Relaxed structures from a DFT study of gaseous Rh(CO)(CNMe); name: carbonyl(methyl isocyanide)rhodium

They can include metastable forms and fragments. An ion may have rearranged or come apart. Learned potentials proposed many of the starting structures.

The neutral form of Rh(CO)(CNMe) (3 C, 3 H, 1 N, 1 O and 1 Rh atoms, doublet), relaxed in ωB97X-D3(BJ):
9
pbc="F F F"
Rh -1.85 0.638 0.991
C -3.451 1.187 1.853
O -4.411 1.517 2.37
C -0.148 0.053 0.077
N 0.829 -0.285 -0.447
C 2.029 -0.699 -1.089
H 2.771 -0.96 -0.334
H 2.407 0.116 -1.707
H 1.823 -1.567 -1.714

The cation of Rh(CO)(CNMe) (3 C, 3 H, 1 N, 1 O and 1 Rh atoms, charge +1, singlet), relaxed in ωB97X-D3(BJ):
9
pbc="F F F"
Rh -2.651 0.004 0.662
C -2.507 -1.304 -0.615
O -2.409 -2.106 -1.4
C -0.791 0.255 0.438
N 0.338 0.425 0.318
C 1.75 0.642 0.175
H 2.276 -0.23 0.561
H 2.022 1.531 0.742
H 1.972 0.784 -0.882

The anion of Rh(CO)(CNMe) (3 C, 3 H, 1 N, 1 O and 1 Rh atoms, charge -1, singlet), relaxed in ωB97X-D3(BJ):
9
pbc="F F F"
Rh -2.061 -0.935 0.454
C -2.485 0.6 -0.403
O -2.438 1.626 -0.965
C -0.288 -1.334 0.724
N 0.921 -1.125 0.644
C 1.47 0.062 0.009
H 2.124 -0.229 -0.82
H 2.079 0.62 0.729
H 0.678 0.716 -0.372
